Relaxed structures from a DFT study of Si substituting for Al at the Σ11 (113)[1-10] symmetric tilt grain boundary in L12 Al3Sc

They can include metastable forms and reference structures, such as a clean host or a free molecule. Learned potentials proposed many of the starting structures, and made any amorphous part.

A slab (Al131Sc44Si), relaxed in r2SCAN with the first 24 atoms held:
176
Lattice="11.5587 0 0 -2.8897 9.5839 0 0 0 39.16" pbc="T T F"
Sc -1.445 7.403 18.724
Sc 4.334 7.403 18.724
Al -0.007 2.579 18.839
Al 2.896 2.579 18.839
Al 5.773 2.579 18.839
Al 8.675 2.579 18.839
Al 1.444 7.412 18.81
Al 7.224 7.412 18.81
Al 4.334 4.71 20.189
Al 10.114 4.71 20.189
Sc 1.444 4.84 20.193
Sc 7.224 4.84 20.193
Al 0.034 9.574 20.193
Al 2.855 9.574 20.193
Al 5.814 9.574 20.193
Al 8.635 9.574 20.193
Al -0.008 2.581 21.546
Al 2.897 2.581 21.546
Al 5.772 2.581 21.546
Al 8.677 2.581 21.546
Al 1.444 7.412 21.581
Al 7.224 7.412 21.581
Sc -1.445 7.401 21.663
Sc 4.334 7.401 21.663
Sc 7.232 4.73 6.494
Al -2.869 9.54 6.516
Al -0.013 9.53 6.521
Sc 1.444 4.559 6.569
Al -1.428 4.97 6.558
Al 4.323 4.959 6.554
Al 2.729 9.55 6.595
Al 5.936 9.557 6.594
Si 1.447 1.993 7.539
Al 7.223 2.093 7.525
Al 0.031 6.976 7.636
Al 2.846 6.974 7.603
Al 5.798 6.99 7.599
Al 8.668 6.991 7.63
Sc 4.244 2.233 7.66
Sc 10.206 2.238 7.656
Al 5.777 4.348 8.924
Al 8.677 4.352 8.93
Al -0.008 4.383 8.985
Al 2.898 4.381 8.984
Al 1.425 9.147 8.984
Sc 4.334 9.119 8.956
Sc -1.443 9.151 9.01
Al 7.245 9.156 8.986
Al 5.791 1.756 10.134
Al 8.661 1.755 10.133
Al -1.445 6.518 10.124
Al 4.337 6.519 10.113
Al 0.008 1.761 10.177
Al 2.881 1.762 10.177
Sc 1.447 6.53 10.229
Sc 7.225 6.516 10.204
Al 1.446 3.937 11.449
Sc 4.342 3.93 11.425
Al 7.225 3.925 11.422
Sc 10.108 3.927 11.429
Al -0.004 8.706 11.438
Al 2.899 8.712 11.418
Al 5.776 8.709 11.415
Al 8.673 8.703 11.434
Sc 1.445 1.318 12.645
Al 4.337 1.312 12.639
Sc 7.225 1.319 12.64
Al 10.112 1.308 12.637
Al -0.007 6.103 12.671
Al 2.901 6.104 12.669
Al 5.776 6.101 12.661
Al 8.672 6.1 12.664
Al -0.003 3.492 13.898
Al 2.894 3.493 13.898
Al 5.775 3.49 13.892
Al 8.674 3.489 13.893
Al -1.445 8.284 13.899
Sc 1.448 8.288 13.887
Al 4.336 8.285 13.891
Sc 7.221 8.286 13.885
Al 0 0.882 15.12
Al 2.889 0.883 15.12
Al 5.781 0.883 15.119
Al 8.666 0.881 15.118
Al 1.446 5.67 15.142
Al 7.224 5.67 15.139
Sc -1.445 5.663 15.163
Sc 4.336 5.664 15.162
Al 0.003 7.85 16.344
Al 8.665 7.849 16.343
Al 2.888 7.851 16.342
Al 5.781 7.85 16.342
Sc 1.445 3.052 16.359
Al 4.334 3.053 16.386
Sc 7.224 3.051 16.354
Al 10.114 3.052 16.387
Sc 4.334 0.418 17.575
Sc 10.113 0.418 17.576
Al 1.445 0.47 17.634
Al 7.224 0.47 17.632
Al 0.01 5.196 17.641
Al 2.88 5.196 17.641
Al 5.789 5.195 17.64
Al 8.659 5.196 17.641
Al 0.009 5.197 22.746
Al 2.88 5.197 22.745
Al 5.789 5.197 22.745
Al 8.659 5.197 22.745
Sc 4.334 0.42 22.807
Sc 10.114 0.419 22.807
Al 1.445 0.47 22.754
Al 7.224 0.47 22.754
Sc 1.445 3.051 24.02
Al 4.335 3.053 24.006
Sc 7.224 3.051 24.02
Al 10.114 3.053 24.006
Al 2.888 7.854 24.05
Al 8.667 7.854 24.05
Al 0.001 7.854 24.05
Al 5.78 7.854 24.05
Sc -1.445 5.668 25.231
Al 1.445 5.673 25.229
Sc 4.335 5.668 25.231
Al 7.224 5.673 25.228
Al 0.004 0.879 25.263
Al 2.886 0.88 25.263
Al 5.783 0.879 25.263
Al 8.665 0.88 25.263
Al 0.005 3.493 26.49
Al 2.885 3.493 26.49
Al 5.784 3.493 26.489
Al 8.665 3.493 26.49
Al -1.445 8.278 26.523
Sc 1.445 8.29 26.511
Al 4.335 8.278 26.522
Sc 7.224 8.29 26.511
Sc 1.445 1.318 27.739
Al 4.334 1.319 27.719
Sc 7.224 1.318 27.739
Al 10.114 1.319 27.719
Al 0.007 6.089 27.718
Al 2.883 6.088 27.717
Al 5.787 6.089 27.717
Al 8.663 6.089 27.717
Sc 4.334 3.908 28.937
Sc 10.114 3.908 28.937
Al 1.445 3.902 29.03
Al 7.224 3.902 29.03
Al 0.012 8.73 29.002
Al 2.877 8.73 29.004
Al 5.792 8.73 29.002
Al 8.656 8.73 29.003
Al 0 1.753 30.217
Al 2.889 1.753 30.219
Al 5.779 1.753 30.217
Al 8.669 1.753 30.219
Al -1.445 6.541 30.157
Sc 1.445 6.509 30.168
Al 4.335 6.541 30.157
Sc 7.224 6.509 30.167
Al -0.025 4.38 31.531
Al 2.914 4.38 31.531
Al 5.755 4.38 31.531
Al 8.693 4.38 31.53
Sc -1.445 9.216 31.492
Sc 4.334 9.215 31.492
Al 1.445 9.074 31.6
Al 7.224 9.074 31.6
Al 1.445 2.37 32.603
Al 7.224 2.37 32.603
Al -0.084 6.943 32.563
Al 2.973 6.942 32.561
Al 5.697 6.943 32.562
Al 8.751 6.943 32.56
Sc 4.334 2.117 32.659
Sc 10.114 2.117 32.659
